Relaxed crystal structures

Th4Pa3Ru3 (P63mc), relaxed in r2SCAN:
{"group": "P6_3mc", "cell": {"a": 9.872, "c": 6.011}, "sites": [["Th", "2b", "1/3", "2/3", 0], ["Th", "6c", 0.1309, 0.8691, 0.1767], ["Pa", "6c", 0.4562, 0.5438, 0.4709], ["Ru", "6c", 0.192, 0.808, 0.6867]]}

Th4Pa3Ru3 (P63mc), relaxed in r2SCAN:
{"group": "P6_3mc", "cell": {"a": 9.63, "c": 6.36}, "sites": [["Th", "2b", "1/3", "2/3", 0], ["Pa", "6c", 0.1202, 0.8798, 0.1931], ["Th", "6c", 0.4603, 0.5397, 0.4485], ["Ru", "6c", 0.1683, 0.8317, 0.7122]]}

Th4Pa3Re3 (P63mc), relaxed in r2SCAN:
{"group": "P6_3mc", "cell": {"a": 9.687, "c": 6.356}, "sites": [["Th", "2b", "1/3", "2/3", 0], ["Pa", "6c", 0.1214, 0.8786, 0.222], ["Th", "6c", 0.462, 0.538, 0.484], ["Re", "6c", 0.1756, 0.8244, 0.7551]]}

Th4Pa3Tc3 (P63mc), relaxed in r2SCAN:
{"group": "P6_3mc", "cell": {"a": 9.581, "c": 6.418}, "sites": [["Th", "2b", "1/3", "2/3", 0], ["Pa", "6c", 0.1195, 0.8805, 0.2152], ["Th", "6c", 0.4607, 0.5393, 0.473], ["Tc", "6c", 0.1705, 0.8295, 0.7415]]}

Th4Pa3Rh3 (P63mc), relaxed in r2SCAN:
{"group": "P6_3mc", "cell": {"a": 9.73, "c": 6.3}, "sites": [["Th", "2b", "1/3", "2/3", 0], ["Pa", "6c", 0.1214, 0.8786, 0.1837], ["Th", "6c", 0.4581, 0.5419, 0.4457], ["Rh", "6c", 0.1729, 0.8271, 0.7136]]}

Th4U3Tc3 (P63mc), relaxed in r2SCAN:
{"group": "P6_3mc", "cell": {"a": 9.514, "c": 6.406}, "sites": [["Th", "2b", "1/3", "2/3", 0], ["U", "6c", 0.1168, 0.8832, 0.2159], ["Th", "6c", 0.4609, 0.5391, 0.4641], ["Tc", "6c", 0.1677, 0.8323, 0.7423]]}

Th4U3Tc3 (P63mc), no spin, relaxed in r2SCAN:
{"group": "P6_3mc", "cell": {"a": 9.44, "c": 6.455}, "sites": [["Th", "2b", "1/3", "2/3", 0], ["U", "6c", 0.1141, 0.8859, 0.2079], ["Th", "6c", 0.4615, 0.5385, 0.4404], ["Tc", "6c", 0.165, 0.835, 0.7223]]}

Th4Pa3Ru3 (Pnma), relaxed in r2SCAN:
{"group": "Pnma", "cell": {"a": 6.279, "b": 9.691, "c": 16.859}, "sites": [["Pa", "4c", 0.0369, 0.25, 0.6285], ["Pa", "8d", 0.0375, 0.0675, 0.8103], ["Ru", "4c", 0.5094, 0.25, 0.5826], ["Ru", "8d", 0.0148, 0.9992, 0.6668], ["Th", "4c", 0.246, 0.25, 0.4169], ["Th", "4c", 0.2148, 0.25, 0.2082], ["Th", "8d", 0.2514, 0.0587, 0.0193]]}

Th4Pa3Ru3 (Cmcm), relaxed in r2SCAN:
{"group": "Cmcm", "cell": {"a": 3.664, "b": 76.439, "c": 3.723}, "sites": [["Ru", "4c", 0, 0.0146, 0.25], ["Ru", "4c", 0, 0.3684, 0.25], ["Ru", "4c", 0, 0.6611, 0.25], ["Pa", "4c", 0, 0.4781, 0.25], ["Pa", "4c", 0, 0.1209, 0.25], ["Pa", "4c", 0, 0.8353, 0.25], ["Th", "4c", 0, 0.0565, 0.25], ["Th", "4c", 0, 0.4101, 0.25], ["Th", "4c", 0, 0.7022, 0.25], ["Th", "4c", 0, 0.7655, 0.25]]}
